Relaxed crystal structures

ZnAlB6 (Cmce), relaxed in r2SCAN:
{"group": "Cmce", "cell": {"a": 6.267, "b": 11.381, "c": 8.463}, "sites": [["Zn", "8f", 0, 0.1774, 0.6489], ["Al", "8f", 0, 0.173, 0.3678], ["B", "16g", 0.164, 0.9895, 0.169], ["B", "16g", 0.2329, 0.0819, 0.0084], ["B", "8f", 0, 0.1181, 0.118], ["B", "8f", 0, 0.1316, 0.9081]]}

MgAlB6 (Cmce), relaxed in r2SCAN:
{"group": "Cmce", "cell": {"a": 6.232, "b": 11.439, "c": 8.698}, "sites": [["Mg", "8f", 0, 0.1677, 0.6509], ["Al", "8f", 0, 0.1673, 0.3668], ["B", "16g", 0.161, 0.9741, 0.164], ["B", "16g", 0.2322, 0.079, 0.0217], ["B", "8f", 0, 0.1075, 0.1326], ["B", "8f", 0, 0.1426, 0.9304]]}

Na2ZnB6 (P4/mmm), relaxed in r2SCAN:
{"group": "P4/mmm", "cell": {"a": 4.188, "c": 6.642}, "sites": [["Na", "2h", 0.5, 0.5, 0.2305], ["Zn", "1b", 0, 0, 0.5], ["B", "4l", 0.2974, 0, 0], ["B", "2g", 0, 0, 0.1874]]}

Be4Zn3B12 (Pm-3n), relaxed in r2SCAN:
{"group": "Pm-3n", "cell": {"a": 7.09}, "sites": [["Zn", "6d", 0.25, 0.5, 0], ["Be", "8e", 0.25, 0.25, 0.25], ["B", "24k", 0, 0.1232, 0.2084]]}

ZnSi2B12 (Pnma), relaxed in r2SCAN:
{"group": "Pnma", "cell": {"a": 10.95, "b": 6.15, "c": 8.305}, "sites": [["Zn", "4c", 0.9317, 0.75, 0.6733], ["Si", "4c", 0.9185, 0.75, 0.3808], ["Si", "4c", 0.584, 0.75, 0.601], ["B", "8d", 0.7081, 0.9066, 0.1745], ["B", "8d", 0.7869, 0.908, 0.8383], ["B", "8d", 0.8271, 0.9807, 0.0375], ["B", "8d", 0.6685, 0.9836, 0.9755], ["B", "4c", 0.8465, 0.75, 0.159], ["B", "4c", 0.6449, 0.75, 0.854], ["B", "4c", 0.8994, 0.75, 0.953], ["B", "4c", 0.5977, 0.75, 0.0634]]}

LiZnSiB6 (Cmce), relaxed in r2SCAN:
{"group": "Cmce", "cell": {"a": 6.068, "b": 15.898, "c": 8.359}, "sites": [["Li", "8f", 0, 0.1152, 0.6605], ["Zn", "8f", 0, 0.2664, 0.4168], ["Si", "8f", 0, 0.1181, 0.3753], ["B", "16g", 0.1601, 0.9739, 0.1657], ["B", "16g", 0.2359, 0.0557, 0.0307], ["B", "8f", 0, 0.0707, 0.1485], ["B", "8f", 0, 0.1035, 0.9416]]}

ZnAl2SiAs4 (I-42m), relaxed in r2SCAN:
{"group": "I-42m", "cell": {"a": 5.647, "c": 11.131}, "sites": [["Zn", "2a", 0, 0, 0], ["Si", "2b", 0, 0, 0.5], ["Al", "4d", 0, 0.5, 0.25], ["As", "8i", 0.2578, 0.2578, 0.1223]]}

ZnBeTe2 (P-4m2), relaxed in r2SCAN:
{"group": "P-4m2", "cell": {"a": 4.151, "c": 5.926}, "sites": [["Zn", "1a", 0, 0, 0], ["Be", "1c", 0.5, 0.5, 0.5], ["Te", "2g", 0, 0.5, 0.2703]]}

ZnBe4Te5 (I-4), relaxed in r2SCAN:
{"group": "I-4", "cell": {"a": 9.082, "c": 5.753}, "sites": [["Zn", "2a", 0, 0, 0], ["Be", "8g", 0.1967, 0.4006, 0.0009], ["Te", "8g", 0.1058, 0.2092, 0.2661], ["Te", "2d", 0, 0.5, 0.75]]}

ZnBe2Te3 (I-4m2), relaxed in r2SCAN:
{"group": "I-4m2", "cell": {"a": 4.099, "c": 17.537}, "sites": [["Zn", "2a", 0, 0, 0], ["Be", "4e", 0, 0, 0.3293], ["Te", "4f", 0, 0.5, 0.0924], ["Te", "2d", 0, 0.5, 0.75]]}
